Relaxed structures: Cmce Bi2TeO6(010) on Fm-3m MgSe(100)

1 cell of Bi2TeO6(010) on 2 of MgSe(100), with [001] along [001]; the film is strained by +1.7% and +1.5% in the plane and −1.3% along its normal. The learned potential PET-MAD placed the film on the substrate, for up to three pairs of terminations. DFT then relaxed up to 6 Å on each side of the interface, with the rest of the substrate held and the rest of the film rigid, and the same atoms of each slab alone.

The interface (12 Bi, 14 Mg, 36 O, 14 Se and 6 Te atoms), relaxed in r2SCAN+rVV10:
82
Lattice="3.8544 3.8544 0 -3.8544 3.8544 0 0 0 56" pbc="T T F"
Se -1.921 5.774 6.585
Se 1.934 5.774 6.585
Mg -3.849 3.851 6.798
Mg 0.005 3.851 6.798
Mg -1.926 1.928 9.322
Mg 1.928 1.928 9.322
Se -0.002 3.852 9.428
Se -0.002 7.706 9.428
Mg 0 0 12.116
Se -1.927 1.927 12.116
Se 1.927 1.927 12.116
Mg 0 3.854 12.116
Se 0 0 14.841
Mg -1.927 1.927 14.841
Mg 1.927 1.927 14.841
Se 0 3.854 14.841
Mg 0 0 17.567
Se -1.927 1.927 17.567
Se 1.927 1.927 17.567
Mg 0 3.854 17.567
Mg -1.888 1.955 20.276
Se 0.033 3.884 20.305
Mg -1.955 5.743 20.276
Se -0.03 7.675 20.305
Se 1.76 1.83 23.008
Se -1.831 2.095 23.009
Mg 3.724 3.744 23.092
Mg 0.112 3.984 23.095
O 3.253 3.546 25.03
O 0.311 4.452 25.035
Bi 2.133 5.191 25.869
Bi -1.333 5.577 25.869
O 1.387 3.41 27.206
O 0.442 6.35 27.205
O -1.084 3.245 28.416
O 0.622 1.098 28.467
Te 0.833 3.06 28.965
Te 0.816 6.88 28.966
O 1.038 4.963 29.45
O 2.757 2.841 29.485
O 0.495 2.812 30.78
O -2.713 3.288 30.781
Bi -1.054 1.163 31.771
Bi -1.149 4.922 31.767
O 0.827 1.117 33.028
O -1.103 3.046 33.036
O 2.756 3.04 33.038
O 0.82 4.976 33.038
Bi 0.87 3.093 34.298
Bi 0.776 6.851 34.304
O 2.425 4.735 35.292
O -0.778 5.205 35.289
O 0.822 1.135 36.638
O -1.115 3.048 36.715
Te -1.105 1.123 37.105
Te -1.105 4.976 37.105
O 2.764 3.05 37.492
O 0.821 4.956 37.577
O -0.786 1.361 38.919
O -1.432 4.739 38.918
Bi 0.778 2.995 39.905
Bi -2.981 3.091 39.909
O 0.825 1.119 41.174
O -1.1 3.044 41.166
O 2.748 3.049 41.175
O 0.829 4.968 41.176
Bi 2.703 4.924 42.442
Bi -1.057 5.021 42.436
O 1.149 3.278 43.427
O 0.497 6.663 43.43
O 0.537 1.135 44.821
O -1.118 3.317 44.775
Te -3.051 3.068 45.26
Te 0.809 3.056 45.258
O 1.085 5 45.711
O 2.723 2.786 45.77
O 0.347 2.764 47.074
O -2.717 3.501 47.076
Bi -0.704 1.224 48.306
Bi -1.193 4.581 48.314
O 1.026 1.347 49.384
O -1.32 2.851 49.394

The strained slab of Cmce Bi2TeO6(010) alone (12 Bi, 36 O and 6 Te atoms), relaxed in r2SCAN+rVV10:
54
Lattice="3.8544 3.8544 0 -3.8544 3.8544 0 0 0 38.4" pbc="T T F"
O 2.931 3.253 6.946
O 0.606 4.779 6.956
Bi 2.333 4.888 8.019
Bi -1.037 5.383 8.015
O 1.283 3.333 9.254
O 0.503 6.459 9.254
O 0.556 1.097 10.623
O -1.085 3.308 10.564
Te -3.023 3.03 11.057
Te 0.828 3.043 11.057
O 2.755 2.788 11.53
O 1.092 4.963 11.484
O 0.493 2.813 12.875
O -2.716 3.29 12.876
Bi -1.056 1.165 13.865
Bi -1.152 4.924 13.861
O 0.824 1.119 15.123
O -1.105 3.048 15.131
O 2.753 3.042 15.132
O 0.818 4.978 15.132
Bi 0.868 3.095 16.392
Bi 0.773 6.853 16.398
O 2.422 4.737 17.386
O -0.781 5.207 17.383
O 0.819 1.137 18.733
O -1.117 3.05 18.81
Te -1.108 1.125 19.199
Te -1.107 4.978 19.199
O 2.761 3.051 19.586
O 0.818 4.958 19.672
O -0.789 1.363 21.014
O -1.435 4.741 21.013
Bi 0.776 2.997 21.999
Bi -2.983 3.092 22.003
O 0.822 1.121 23.269
O -1.103 3.046 23.26
O 2.745 3.051 23.27
O 0.826 4.969 23.27
Bi 2.7 4.926 24.536
Bi -1.06 5.022 24.53
O 1.147 3.28 25.521
O 0.495 6.664 25.524
O 0.534 1.137 26.916
O -1.121 3.318 26.87
Te -3.054 3.07 27.355
Te 0.806 3.058 27.352
O 1.083 5.002 27.806
O 2.721 2.788 27.865
O 0.345 2.765 29.168
O -2.72 3.503 29.171
Bi -0.707 1.226 30.401
Bi -1.196 4.583 30.408
O 1.024 1.349 31.479
O -1.323 2.853 31.489
